Relaxed structures from a DFT study of Se on Si's site at the antiphase boundary on (110) in SiC (F-43m)

They can include metastable forms and reference structures, such as a clean host or a free molecule. Learned potentials proposed many of the starting structures, and made any amorphous part.

A guest at one site (C176SeSi175), relaxed in r2SCAN:
352
Lattice="6.1609 -8.7129 0 6.1609 8.7129 0 0 0 34.0665" pbc="T T T"
Si 4.621 -6.33 0.672
Si 7.702 -6.33 0.672
C 6.161 -5.24 0.678
Si 1.541 -1.973 0.672
Si 4.621 -1.973 0.672
Si 7.702 -1.973 0.672
Si 10.782 -1.973 0.672
C 3.081 -0.884 0.679
C 6.161 -0.884 0.679
C 9.242 -0.884 0.679
Si 4.621 2.383 0.672
Si 7.702 2.383 0.672
C 3.081 3.473 0.679
C 6.161 3.473 0.679
C 9.242 3.472 0.679
C 6.161 7.829 0.679
Si 6.161 -8.506 2.222
Si 3.081 -4.149 2.222
Si 6.161 -4.149 2.221
Si 9.242 -4.149 2.222
C 4.621 -3.061 2.205
C 7.702 -3.061 2.205
Si 3.081 0.207 2.222
Si 6.161 0.208 2.222
Si 9.242 0.207 2.222
C 1.541 1.295 2.205
C 4.621 1.295 2.205
C 7.702 1.295 2.205
C 10.782 1.295 2.205
Si 6.162 4.564 2.222
C 4.621 5.651 2.205
C 7.702 5.651 2.205
Si 4.621 -6.329 3.737
Si 7.702 -6.329 3.737
Si 1.541 -1.972 3.738
Si 4.621 -1.972 3.737
Si 7.702 -1.972 3.737
Si 10.782 -1.972 3.738
Si 4.621 2.384 3.738
Si 7.702 2.384 3.738
C 6.161 -5.242 3.772
C 3.081 -0.886 3.773
C 6.161 -0.885 3.773
C 9.242 -0.886 3.773
C 3.081 3.471 3.773
C 6.162 3.471 3.774
C 9.242 3.471 3.773
C 6.162 7.827 3.773
C 4.621 -3.064 5.249
C 7.702 -3.064 5.25
C 1.541 1.292 5.249
C 10.782 1.292 5.249
Si 6.162 -8.502 5.324
Si 3.081 -4.145 5.324
Si 6.161 -4.145 5.322
Si 9.242 -4.145 5.325
Si 3.081 0.211 5.324
Si 6.161 0.211 5.325
Si 9.242 0.211 5.324
C 4.621 1.293 5.251
C 7.702 1.293 5.25
Si 6.162 4.567 5.325
C 4.621 5.649 5.251
C 7.702 5.649 5.25
Si 4.622 -6.339 6.772
Si 7.701 -6.339 6.773
Si 1.541 -1.983 6.774
Si 4.621 -1.982 6.773
Si 7.702 -1.982 6.773
Si 10.782 -1.983 6.774
Si 4.621 2.374 6.775
Si 7.702 2.374 6.774
C 6.161 -5.245 6.899
C 3.081 -0.888 6.903
C 6.161 -0.888 6.904
C 9.242 -0.889 6.903
C 3.081 3.468 6.904
C 6.162 3.468 6.905
C 9.242 3.467 6.904
C 6.162 7.824 6.904
C 6.162 -4.557 8.382
C 3.081 -0.201 8.389
C 6.161 -0.2 8.39
C 9.242 -0.201 8.389
C 3.081 4.155 8.39
C 6.162 4.155 8.391
C 9.242 4.155 8.389
C 6.162 8.511 8.39
Si 4.621 -3.464 8.518
Si 7.702 -3.463 8.518
Si 1.541 0.892 8.519
Si 4.621 0.893 8.521
Si 7.702 0.893 8.52
Si 10.782 0.891 8.518
Si 4.621 5.248 8.521
Si 7.702 5.248 8.52
Si 6.16 -5.658 9.956
C 4.621 -2.382 10.04
C 7.702 -2.382 10.042
Si 3.081 -1.301 9.968
Si 6.161 -1.3 9.969
Si 9.243 -1.301 9.967
C 1.54 1.974 10.043
C 4.621 1.975 10.045
C 7.702 1.974 10.045
C 10.783 1.973 10.041
Si 3.081 3.056 9.97
Si 6.161 3.056 9.971
Si 9.243 3.055 9.968
C 4.621 6.329 10.045
C 7.703 6.329 10.045
Si 6.162 7.41 9.969
C 6.158 -4.559 11.502
C 3.081 -0.203 11.517
C 6.161 -0.203 11.521
C 9.244 -0.202 11.518
C 9.243 4.15 11.52
C 3.08 4.152 11.523
C 6.161 4.151 11.524
C 6.162 8.507 11.52
Si 4.617 -3.471 11.553
Si 7.701 -3.475 11.554
Si 1.543 0.878 11.554
Si 4.621 0.884 11.559
Si 7.701 0.882 11.558
Si 10.784 0.88 11.551
Si 4.621 5.238 11.559
Si 7.702 5.237 11.559
Si 6.178 -5.674 13.024
C 4.613 -2.375 13.082
C 7.703 -2.375 13.08
Si 3.076 -1.291 13.071
Si 6.157 -1.292 13.074
Si 9.241 -1.295 13.065
C 1.545 1.965 13.088
C 4.621 1.97 13.095
C 7.702 1.969 13.093
C 10.787 1.969 13.094
Si 3.081 3.059 13.077
Si 6.161 3.059 13.078
Si 9.238 3.058 13.071
C 4.621 6.328 13.093
C 7.702 6.326 13.09
Si 6.166 7.412 13.072
C 6.192 -4.484 14.473
Si 4.595 -3.451 14.626
Si 7.748 -3.451 14.61
C 3.079 -0.209 14.616
C 6.16 -0.207 14.621
C 9.23 -0.216 14.615
Si 10.782 0.837 14.598
Si 1.539 0.89 14.635
Si 4.617 0.883 14.632
Si 7.695 0.884 14.627
C 3.089 4.149 14.622
C 6.162 4.15 14.623
C 9.237 4.146 14.611
Si 4.627 5.24 14.631
Si 7.698 5.24 14.625
C 6.167 8.499 14.618
Se 5.79 -5.391 16.169
C 4.626 -2.373 16.169
C 7.702 -2.391 16.169
Si 3.081 -1.286 16.169
Si 6.16 -1.289 16.169
Si 9.246 -1.296 16.169
C 10.671 1.847 16.169
C 1.58 1.942 16.169
C 4.62 1.972 16.169
C 7.686 1.97 16.169
Si 3.07 3.056 16.169
Si 6.151 3.059 16.169
Si 9.212 3.076 16.169
C 4.624 6.329 16.169
C 7.706 6.326 16.169
Si 6.164 7.417 16.169
Si 4.595 -3.451 17.712
Si 7.748 -3.451 17.728
C 3.079 -0.209 17.722
C 6.16 -0.207 17.717
C 9.23 -0.216 17.723
Si 10.782 0.837 17.74
Si 1.539 0.89 17.702
Si 4.617 0.883 17.705
Si 7.695 0.884 17.71
C 3.089 4.15 17.715
C 6.162 4.15 17.715
C 9.237 4.146 17.726
Si 4.627 5.24 17.707
Si 7.698 5.24 17.713
C 6.167 8.499 17.719
C 6.192 -4.484 17.864
C 1.545 1.965 19.25
C 4.621 1.971 19.243
C 7.702 1.969 19.245
C 10.787 1.969 19.244
C 4.621 6.328 19.245
C 7.702 6.326 19.247
Si 6.178 -5.674 19.314
C 4.613 -2.375 19.256
C 7.702 -2.375 19.257
Si 3.076 -1.291 19.267
Si 6.157 -1.292 19.264
Si 9.241 -1.295 19.273
Si 3.081 3.059 19.261
Si 6.161 3.059 19.26
Si 9.238 3.058 19.266
Si 6.166 7.412 19.266
C 6.158 -4.559 20.836
Si 4.617 -3.471 20.784
Si 7.701 -3.475 20.784
C 3.081 -0.203 20.82
C 6.161 -0.203 20.817
C 9.244 -0.202 20.82
Si 1.543 0.878 20.783
Si 4.621 0.884 20.779
Si 7.701 0.882 20.779
Si 10.784 0.88 20.787
C 9.243 4.15 20.817
C 3.08 4.152 20.814
C 6.161 4.151 20.813
Si 4.621 5.238 20.778
Si 7.702 5.237 20.779
C 6.162 8.507 20.817
C 4.621 -2.382 22.298
C 7.702 -2.382 22.295
C 1.54 1.974 22.295
C 4.621 1.975 22.292
C 7.702 1.974 22.293
C 10.783 1.973 22.297
C 4.621 6.329 22.292
C 7.703 6.329 22.293
Si 6.16 -5.658 22.382
Si 3.081 -1.301 22.37
Si 6.161 -1.3 22.368
Si 9.243 -1.301 22.37
Si 3.081 3.056 22.368
Si 6.161 3.056 22.366
Si 9.243 3.055 22.369
Si 6.162 7.41 22.369
Si 4.621 -3.464 23.82
Si 7.702 -3.463 23.82
Si 1.541 0.892 23.819
Si 4.621 0.893 23.817
Si 7.702 0.893 23.817
Si 10.782 0.891 23.82
Si 4.621 5.248 23.817
Si 7.702 5.249 23.817
C 3.081 -0.201 23.949
C 6.161 -0.2 23.948
C 9.242 -0.201 23.949
C 3.081 4.155 23.948
C 6.162 4.155 23.947
C 9.242 4.155 23.949
C 6.162 8.511 23.948
C 6.162 -4.557 23.956
C 6.162 -5.245 25.439
C 3.081 -0.888 25.434
C 6.161 -0.888 25.433
C 9.242 -0.889 25.434
C 3.081 3.468 25.433
C 6.162 3.468 25.433
C 9.242 3.467 25.434
C 6.162 7.824 25.434
Si 4.622 -6.339 25.565
Si 7.701 -6.339 25.565
Si 1.541 -1.983 25.563
Si 4.621 -1.982 25.565
Si 7.702 -1.982 25.565
Si 10.782 -1.983 25.563
Si 4.621 2.374 25.563
Si 7.702 2.374 25.563
Si 6.162 -8.502 27.013
Si 3.081 -4.145 27.013
Si 6.161 -4.145 27.016
Si 9.242 -4.145 27.013
Si 3.081 0.211 27.013
Si 6.161 0.211 27.013
Si 9.242 0.211 27.014
Si 6.162 4.567 27.013
C 4.621 -3.064 27.089
C 7.702 -3.064 27.088
C 1.541 1.292 27.088
C 4.621 1.293 27.087
C 7.702 1.293 27.087
C 10.782 1.292 27.088
C 4.621 5.649 27.087
C 7.702 5.649 27.087
Si 4.621 -6.329 28.601
Si 7.702 -6.329 28.601
C 6.161 -5.242 28.566
Si 1.541 -1.972 28.6
Si 4.621 -1.972 28.601
Si 7.702 -1.972 28.601
Si 10.782 -1.972 28.6
C 3.081 -0.886 28.565
C 6.161 -0.885 28.564
C 9.242 -0.886 28.565
Si 4.621 2.384 28.6
Si 7.702 2.384 28.6
C 3.081 3.471 28.564
C 6.162 3.471 28.564
C 9.242 3.471 28.564
C 6.162 7.827 28.564
Si 6.162 -8.506 30.116
Si 3.081 -4.149 30.116
Si 6.161 -4.149 30.117
Si 9.242 -4.149 30.116
C 4.621 -3.061 30.133
C 7.702 -3.061 30.133
Si 3.081 0.207 30.116
Si 6.161 0.208 30.116
Si 9.242 0.207 30.116
C 1.541 1.295 30.133
C 4.621 1.295 30.132
C 7.702 1.295 30.132
C 10.782 1.295 30.133
Si 6.162 4.564 30.116
C 4.621 5.651 30.132
C 7.702 5.651 30.132
Si 4.621 -6.33 31.666
Si 7.702 -6.33 31.666
C 6.161 -5.24 31.659
Si 1.541 -1.973 31.666
Si 4.621 -1.973 31.666
Si 7.702 -1.973 31.666
Si 10.782 -1.973 31.666
C 3.081 -0.884 31.659
C 6.161 -0.884 31.659
C 9.242 -0.884 31.659
Si 4.621 2.383 31.666
Si 7.702 2.383 31.666
C 3.081 3.473 31.659
C 6.162 3.473 31.659
C 9.242 3.472 31.659
C 6.162 7.829 31.659
Si 6.161 -8.507 33.202
Si 3.081 -4.15 33.202
Si 6.161 -4.15 33.202
Si 9.242 -4.15 33.202
C 4.621 -3.061 33.202
C 7.702 -3.061 33.202
Si 3.081 0.206 33.202
Si 6.161 0.207 33.202
Si 9.242 0.206 33.202
C 1.541 1.295 33.202
C 4.621 1.295 33.202
C 7.702 1.295 33.202
C 10.782 1.295 33.202
Si 6.162 4.563 33.202
C 4.621 5.651 33.202
C 7.702 5.651 33.202

A guest at one site (C176SeSi175), relaxed in r2SCAN:
352
Lattice="6.1609 -8.7129 0 6.1609 8.7129 0 0 0 34.0665" pbc="T T T"
Si 4.621 -6.33 0.671
Si 7.701 -6.33 0.671
C 6.161 -5.24 0.678
Si 1.541 -1.973 0.672
Si 4.621 -1.973 0.671
Si 7.701 -1.973 0.671
Si 10.782 -1.973 0.672
C 3.081 -0.884 0.679
C 6.161 -0.884 0.679
C 9.242 -0.884 0.679
Si 4.621 2.383 0.672
Si 7.701 2.383 0.672
C 3.081 3.473 0.679
C 6.161 3.473 0.679
C 9.242 3.473 0.679
C 6.161 7.829 0.679
Si 6.161 -8.506 2.221
Si 3.081 -4.149 2.221
Si 6.161 -4.149 2.22
Si 9.242 -4.149 2.221
C 4.621 -3.061 2.205
C 7.701 -3.061 2.205
Si 3.081 0.207 2.221
Si 6.161 0.208 2.221
Si 9.242 0.207 2.221
C 1.541 1.295 2.205
C 4.621 1.295 2.205
C 7.701 1.295 2.205
C 10.782 1.295 2.205
Si 6.161 4.564 2.222
C 4.621 5.651 2.205
C 7.701 5.651 2.205
Si 4.621 -6.329 3.736
Si 7.701 -6.329 3.736
Si 1.541 -1.973 3.737
Si 4.621 -1.973 3.737
Si 7.701 -1.973 3.737
Si 10.782 -1.973 3.737
Si 4.621 2.384 3.738
Si 7.701 2.384 3.738
C 6.161 -5.242 3.771
C 3.081 -0.886 3.773
C 6.161 -0.886 3.773
C 9.242 -0.886 3.773
C 3.081 3.47 3.773
C 6.161 3.47 3.774
C 9.242 3.47 3.773
C 6.161 7.827 3.773
C 4.621 -3.064 5.249
C 7.701 -3.064 5.249
C 1.541 1.291 5.248
C 10.782 1.291 5.248
Si 6.161 -8.503 5.324
Si 3.081 -4.146 5.324
Si 6.161 -4.146 5.321
Si 9.241 -4.146 5.324
Si 3.081 0.21 5.324
Si 6.161 0.21 5.325
Si 9.242 0.21 5.324
C 4.621 1.292 5.251
C 7.701 1.292 5.251
Si 6.161 4.567 5.325
C 4.621 5.648 5.25
C 7.701 5.648 5.25
Si 4.621 -6.34 6.771
Si 7.701 -6.34 6.771
Si 1.541 -1.983 6.774
Si 4.621 -1.983 6.772
Si 7.702 -1.983 6.772
Si 10.782 -1.983 6.774
Si 4.621 2.373 6.774
Si 7.702 2.373 6.774
C 6.161 -5.246 6.898
C 3.081 -0.89 6.903
C 6.161 -0.89 6.905
C 9.242 -0.89 6.903
C 3.081 3.467 6.904
C 6.161 3.467 6.905
C 9.242 3.467 6.904
C 6.161 7.822 6.904
C 6.161 -4.559 8.38
C 3.081 -0.203 8.388
C 6.161 -0.202 8.39
C 9.242 -0.203 8.388
C 3.081 4.154 8.39
C 6.161 4.154 8.391
C 9.241 4.154 8.39
C 6.161 8.51 8.389
Si 4.621 -3.465 8.517
Si 7.701 -3.465 8.517
Si 1.54 0.89 8.516
Si 4.621 0.891 8.52
Si 7.702 0.891 8.52
Si 10.782 0.89 8.516
Si 4.621 5.248 8.52
Si 7.701 5.248 8.52
Si 6.161 -5.66 9.953
C 4.621 -2.384 10.041
C 7.701 -2.384 10.041
Si 3.081 -1.303 9.967
Si 6.161 -1.302 9.969
Si 9.241 -1.303 9.967
C 1.54 1.972 10.038
C 4.621 1.972 10.046
C 7.701 1.972 10.046
C 10.783 1.972 10.038
Si 3.081 3.053 9.97
Si 6.161 3.054 9.971
Si 9.242 3.053 9.97
C 4.621 6.329 10.045
C 7.701 6.329 10.045
Si 6.161 7.411 9.97
C 6.161 -4.566 11.497
Si 4.621 -3.479 11.549
Si 7.701 -3.479 11.549
C 3.081 -0.206 11.518
C 6.161 -0.205 11.523
C 9.241 -0.206 11.518
Si 1.545 0.881 11.549
Si 10.777 0.881 11.549
C 6.161 4.15 11.524
C 3.081 4.15 11.522
C 9.241 4.15 11.522
C 6.161 8.508 11.525
Si 4.621 0.882 11.559
Si 7.701 0.882 11.559
Si 4.621 5.237 11.557
Si 7.702 5.237 11.557
Si 6.161 -5.675 13.036
C 4.619 -2.386 13.078
C 7.704 -2.386 13.079
Si 3.081 -1.302 13.065
Si 6.161 -1.299 13.075
Si 9.241 -1.302 13.065
C 1.553 1.971 13.083
C 4.623 1.97 13.095
C 7.7 1.97 13.095
C 10.769 1.971 13.083
Si 3.086 3.058 13.072
Si 6.161 3.058 13.079
Si 9.236 3.058 13.072
C 4.619 6.324 13.091
C 7.703 6.324 13.091
Si 6.161 7.406 13.075
C 6.161 -4.453 14.505
Si 4.591 -3.431 14.631
Si 7.732 -3.431 14.631
C 3.09 -0.223 14.612
C 6.161 -0.211 14.622
C 9.232 -0.223 14.612
Si 1.545 0.857 14.597
Si 4.623 0.878 14.626
Si 7.699 0.878 14.626
Si 10.777 0.857 14.597
C 3.079 4.15 14.627
C 6.161 4.151 14.624
C 9.243 4.15 14.627
Si 4.625 5.245 14.631
Si 7.697 5.245 14.631
C 6.161 8.49 14.625
Se 6.161 -5.929 15.777
C 4.619 -2.383 16.176
C 7.703 -2.383 16.176
Si 3.08 -1.298 16.173
Si 6.161 -1.299 16.171
Si 9.242 -1.298 16.173
C 1.679 1.889 16.191
C 10.644 1.889 16.19
C 4.631 1.966 16.167
C 7.691 1.966 16.167
Si 3.126 3.084 16.187
Si 6.161 3.061 16.168
Si 9.197 3.083 16.187
C 4.621 6.329 16.173
C 7.701 6.329 16.173
Si 6.161 7.412 16.171
Si 4.633 -3.477 17.719
Si 7.689 -3.477 17.719
C 3.087 -0.215 17.721
C 6.161 -0.209 17.716
C 9.236 -0.215 17.721
Si 4.623 0.882 17.712
Si 7.699 0.882 17.712
C 3.083 4.157 17.722
C 6.161 4.152 17.715
C 9.239 4.157 17.722
Si 4.621 5.246 17.715
Si 7.701 5.246 17.715
C 6.161 8.513 17.718
C 6.161 -4.514 17.79
Si 1.555 0.865 17.759
Si 10.767 0.865 17.759
C 4.621 1.972 19.244
C 7.702 1.972 19.244
C 4.623 6.331 19.248
C 7.699 6.331 19.248
Si 6.161 -5.638 19.261
C 4.615 -2.377 19.253
C 7.707 -2.377 19.253
Si 3.083 -1.3 19.271
Si 6.161 -1.299 19.266
Si 9.239 -1.3 19.271
C 1.539 1.976 19.255
C 10.784 1.976 19.255
Si 3.08 3.061 19.263
Si 6.161 3.06 19.262
Si 9.243 3.061 19.263
Si 6.161 7.417 19.271
C 6.161 -4.561 20.833
Si 4.625 -3.472 20.782
Si 7.698 -3.472 20.782
C 3.078 -0.199 20.819
C 6.161 -0.202 20.816
C 9.245 -0.199 20.819
Si 1.538 0.888 20.79
Si 4.621 0.884 20.78
Si 7.702 0.884 20.78
Si 10.784 0.888 20.79
C 3.08 4.154 20.815
C 6.161 4.153 20.814
C 9.242 4.154 20.815
Si 4.621 5.24 20.781
Si 7.702 5.24 20.781
C 6.161 8.512 20.82
C 4.62 -2.38 22.296
C 7.702 -2.38 22.296
C 1.54 1.978 22.3
C 4.621 1.976 22.293
C 7.702 1.976 22.293
C 10.782 1.978 22.3
C 4.621 6.332 22.293
C 7.701 6.332 22.293
Si 6.161 -5.652 22.376
Si 3.081 -1.298 22.369
Si 6.161 -1.299 22.368
Si 9.241 -1.298 22.369
Si 3.08 3.058 22.369
Si 6.161 3.057 22.367
Si 9.242 3.058 22.369
Si 6.161 7.413 22.37
Si 4.621 -3.462 23.819
Si 7.701 -3.462 23.819
Si 1.54 0.894 23.821
Si 4.621 0.895 23.817
Si 7.702 0.895 23.817
Si 10.782 0.894 23.821
Si 4.621 5.251 23.818
Si 7.702 5.251 23.818
C 3.08 -0.199 23.949
C 6.161 -0.198 23.948
C 9.242 -0.199 23.949
C 3.081 4.158 23.948
C 6.161 4.157 23.947
C 9.241 4.158 23.948
C 6.161 8.513 23.949
C 6.161 -4.555 23.956
C 6.161 -5.243 25.439
C 3.081 -0.887 25.434
C 6.161 -0.887 25.433
C 9.242 -0.887 25.434
C 3.08 3.469 25.434
C 6.161 3.469 25.433
C 9.242 3.469 25.434
C 6.161 7.826 25.435
Si 4.622 -6.337 25.566
Si 7.701 -6.337 25.566
Si 1.54 -1.98 25.564
Si 4.621 -1.98 25.564
Si 7.702 -1.98 25.564
Si 10.782 -1.98 25.564
Si 4.621 2.376 25.563
Si 7.702 2.376 25.563
Si 6.161 -8.5 27.014
Si 3.081 -4.144 27.013
Si 6.161 -4.144 27.015
Si 9.241 -4.144 27.013
Si 3.081 0.213 27.013
Si 6.161 0.213 27.013
Si 9.242 0.213 27.013
Si 6.161 4.569 27.013
C 4.621 -3.062 27.088
C 7.701 -3.062 27.088
C 1.541 1.294 27.089
C 4.621 1.294 27.087
C 7.701 1.294 27.087
C 10.782 1.294 27.089
C 4.621 5.65 27.087
C 7.702 5.65 27.087
Si 4.621 -6.327 28.601
Si 7.701 -6.327 28.601
C 6.161 -5.241 28.566
Si 1.541 -1.971 28.6
Si 4.621 -1.971 28.6
Si 7.701 -1.971 28.6
Si 10.782 -1.971 28.6
C 3.081 -0.884 28.565
C 6.161 -0.884 28.564
C 9.242 -0.884 28.565
Si 4.621 2.385 28.6
Si 7.701 2.385 28.6
C 3.081 3.472 28.564
C 6.161 3.472 28.564
C 9.242 3.472 28.564
C 6.161 7.828 28.565
Si 6.161 -8.505 30.116
Si 3.081 -4.148 30.116
Si 6.161 -4.148 30.117
Si 9.242 -4.148 30.116
C 4.621 -3.06 30.133
C 7.701 -3.06 30.133
Si 3.081 0.208 30.116
Si 6.161 0.209 30.116
Si 9.242 0.208 30.116
C 1.54 1.296 30.133
C 4.621 1.296 30.132
C 7.701 1.296 30.132
C 10.782 1.296 30.133
Si 6.161 4.565 30.116
C 4.621 5.652 30.132
C 7.701 5.652 30.132
Si 4.621 -6.329 31.666
Si 7.701 -6.329 31.666
C 6.161 -5.24 31.659
Si 1.541 -1.973 31.666
Si 4.621 -1.972 31.666
Si 7.701 -1.972 31.666
Si 10.782 -1.973 31.666
C 3.081 -0.883 31.659
C 6.161 -0.883 31.659
C 9.242 -0.883 31.659
Si 4.621 2.384 31.665
Si 7.701 2.384 31.665
C 3.081 3.473 31.659
C 6.161 3.473 31.659
C 9.242 3.473 31.659
C 6.161 7.829 31.659
Si 6.161 -8.506 33.202
Si 3.081 -4.15 33.202
Si 6.161 -4.15 33.202
Si 9.242 -4.15 33.202
C 4.621 -3.061 33.202
C 7.701 -3.061 33.202
Si 3.081 0.207 33.202
Si 6.161 0.207 33.202
Si 9.242 0.207 33.202
C 1.54 1.295 33.202
C 4.621 1.295 33.202
C 7.701 1.295 33.202
C 10.782 1.295 33.202
Si 6.161 4.563 33.202
C 4.621 5.652 33.202
C 7.701 5.652 33.202
